Relaxed crystal structures

Ba2MoTcO6 (Fm-3m), relaxed in r2SCAN:
{"group": "Fm-3m", "cell": {"a": 8.079}, "sites": [["Ba", "8c", 0.25, 0.25, 0.25], ["Tc", "4a", 0, 0, 0], ["Mo", "4b", 0.5, 0.5, 0.5], ["O", "24e", 0.2518, 0, 0]]}

Ba2MoTcO6 (P4/mmm), relaxed in r2SCAN:
{"group": "P4/mmm", "cell": {"a": 5.697, "c": 4.079}, "sites": [["Ba", "2e", 0, 0.5, 0.5], ["Tc", "1a", 0, 0, 0], ["Mo", "1c", 0.5, 0.5, 0], ["O", "4j", 0.2512, 0.2512, 0], ["O", "1b", 0, 0, 0.5], ["O", "1d", 0.5, 0.5, 0.5]]}

Ba3MoTcO7 (Cmcm), relaxed in r2SCAN:
{"group": "Cmcm", "cell": {"a": 5.732, "b": 21.371, "c": 5.733}, "sites": [["Ba", "4c", 0, 0.7499, 0.25], ["Ba", "4c", 0, 0.9337, 0.25], ["Ba", "4c", 0, 0.5656, 0.25], ["Tc", "4c", 0, 0.3451, 0.25], ["Mo", "4c", 0, 0.1558, 0.25], ["O", "4c", 0, 0.2489, 0.25], ["O", "4c", 0, 0.4402, 0.25], ["O", "4c", 0, 0.0619, 0.25], ["O", "16h", 0.2508, 0.3448, 0.5005]]}

Ba4Mo3TcO12 (Im-3m), relaxed in r2SCAN:
{"group": "Im-3m", "cell": {"a": 8.094}, "sites": [["Ba", "8c", 0.25, 0.25, 0.25], ["Tc", "2a", 0, 0, 0], ["Mo", "6b", 0, 0.5, 0.5], ["O", "12e", 0.2539, 0, 0], ["O", "12d", 0.25, 0, 0.5]]}

Ba2MoTcO6 (I4/mmm), relaxed in r2SCAN:
{"group": "I4/mmm", "cell": {"a": 5.71, "c": 16.206}, "sites": [["Ba", "4c", 0, 0.5, 0], ["Ba", "4d", 0, 0.5, 0.25], ["Tc", "4e", 0, 0, 0.1258], ["Mo", "4e", 0, 0, 0.3748], ["O", "2a", 0, 0, 0], ["O", "2b", 0, 0, 0.5], ["O", "4e", 0, 0, 0.2515], ["O", "16m", 0.2512, 0.2512, 0.1252]]}

Ba5Mo3Tc2O15 (R-3m), relaxed in r2SCAN:
{"group": "R-3m", "cell": {"a": 5.715, "c": 35.01}, "sites": [["Ba", "6c", 0, 0, 0.0995], ["Ba", "6c", 0, 0, 0.3002], ["Ba", "3b", 0, 0, 0.5], ["Mo", "3a", 0, 0, 0], ["Mo", "6c", 0, 0, 0.2003], ["Tc", "6c", 0, 0, 0.4001], ["O", "18h", 0.1655, 0.8345, 0.0331], ["O", "18h", 0.5007, 0.4993, 0.1003], ["O", "9d", 0.5, 0, 0.5]]}

Ba7Mo4Tc4O24 (P-43m), relaxed in r2SCAN:
{"group": "P-43m", "cell": {"a": 8.02}, "sites": [["Ba", "1b", 0.5, 0.5, 0.5], ["Ba", "3c", 0, 0.5, 0.5], ["Ba", "3d", 0.5, 0, 0], ["Tc", "4e", 0.2473, 0.2473, 0.2473], ["Mo", "4e", 0.7556, 0.7556, 0.7556], ["O", "12i", 0.2513, 0.2513, 0.9965], ["O", "12i", 0.2488, 0.2488, 0.5034]]}

Ba3MoTc2O9 (P63/mmc), relaxed in r2SCAN:
{"group": "P6_3/mmc", "cell": {"a": 5.77, "c": 14.121}, "sites": [["Ba", "2b", 0, 0, 0.25], ["Ba", "4f", "1/3", "2/3", 0.9053], ["Mo", "2a", 0, 0, 0], ["Tc", "4f", "1/3", "2/3", 0.1583], ["O", "6h", 0.49, 0.98, 0.25], ["O", "12k", 0.1644, 0.3288, 0.0798]]}

Ba5Mo2Tc3O15 (P63/mmc), relaxed in SCAN:
{"group": "P6_3/mmc", "cell": {"a": 5.736, "c": 23.46}, "sites": [["Ba", "2c", "1/3", "2/3", 0.25], ["Ba", "4e", 0, 0, 0.1553], ["Ba", "4f", "2/3", "1/3", 0.0489], ["Tc", "2a", 0, 0, 0], ["Mo", "4f", "1/3", "2/3", 0.0985], ["Tc", "4f", "2/3", "1/3", 0.195], ["O", "12k", 0.1673, 0.3346, 0.0498], ["O", "12k", 0.4976, 0.9952, 0.1473], ["O", "6h", 0.8237, 0.6474, 0.25]]}
